Relaxed surfaces of WMnMg2O6 (P-1)

Miller indices refer to the conventional cell with roughly a = 6.1 Å, b = 6.1 Å, c = 6.1 Å, alpha = 91.2°, beta = 91.2°, gamma = 91.2°. A slab's termination, or an adsorbate's site, needn't be the most stable one. Unless it was free, the lattice is the bulk crystal's, which may come from another functional.

A (011) slab with H added as an adsorbate (HMg8Mn4O24W4, net moment 1 μB), relaxed in r2SCAN+U with the first 13 atoms held:
41
Lattice="6.1328 0 0 0.1166 8.6676 0 0 0 22.3659" pbc="T T F"
O 3.307 3.178 6.264
O 6.04 7.573 6.27
O 2.503 5.851 6.43
Mn 4.335 6.585 6.426
Mg 5.259 3.399 6.776
O 5.259 1.516 6.992
Mg 3.248 1.379 7.335
O 0.857 3.885 7.485
W 2.611 4.395 7.525
O 4.608 4.974 7.725
O 4.027 8.107 7.843
W 5.984 8.601 7.756
O 1.511 0.541 7.868
O 3.032 2.787 8.742
Mg 2.416 7.401 8.827
O 0.377 7.168 8.949
Mg 6.052 5.213 9.13
O 2.363 5.367 9.155
Mn 1.155 2.117 9.518
O 5.529 0.791 9.624
O 6.071 3.56 10.232
Mn 4.323 2.372 10.271
O 3.023 7.585 10.717
Mg 5.642 7.787 10.792
O 5.104 5.874 10.872
Mg 3.096 5.482 11.008
O 2.408 1.512 11.101
O 3.863 3.722 11.881
W 5.696 4.437 12.126
W 2.745 0.042 12.218
O 1.55 4.923 12.183
O 0.967 8.014 12.262
O 4.546 0.294 12.427
Mg 2.173 3.007 12.58
O 0.177 2.791 12.832
Mg 0.111 0.937 13.162
O 3.074 7.087 13.514
O 2.111 1.138 13.608
O 5.478 5.625 13.564
Mn 1.182 6.382 13.561
H 3.939 6.64 13.656

A (011) slab with H added as an adsorbate (HMg8Mn4O24W4, net moment 1 μB), relaxed in r2SCAN+U with the first 13 atoms held:
41
Lattice="6.1328 0 0 0.1166 8.6676 0 0 0 22.3659" pbc="T T F"
O 3.307 3.178 6.264
O 6.04 7.573 6.27
O 2.503 5.851 6.43
Mn 4.335 6.585 6.426
Mg 5.259 3.399 6.776
O 5.259 1.516 6.992
Mg 3.248 1.379 7.335
O 0.857 3.885 7.485
W 2.611 4.395 7.525
O 4.608 4.974 7.725
O 4.027 8.107 7.843
W 5.984 8.601 7.756
O 1.511 0.541 7.868
O 3.024 2.785 8.737
Mg 2.425 7.414 8.841
O 0.356 7.165 8.956
Mg 6.088 5.194 9.108
O 2.352 5.351 9.172
O 5.538 0.798 9.626
Mn 1.159 2.084 9.558
Mn 4.26 2.285 10.254
O 5.995 3.53 10.258
O 3.203 7.595 10.617
Mg 5.53 7.788 10.773
O 5.17 5.814 10.915
O 2.421 1.588 11.121
Mg 3.066 5.613 11.074
O 3.846 3.813 12.003
O 1.434 4.831 12.049
W 5.634 4.365 12.1
W 2.798 0.027 12.23
O 1.006 7.972 12.185
O 4.579 0.22 12.571
Mg 2.124 2.941 12.596
O 0.049 2.753 12.826
Mg 0.166 0.872 13.195
O 3.095 6.793 13.275
Mn 1.164 6.358 13.452
O 2.058 1.199 13.64
O 5.538 5.438 13.606
H 3.94 6.471 13.633
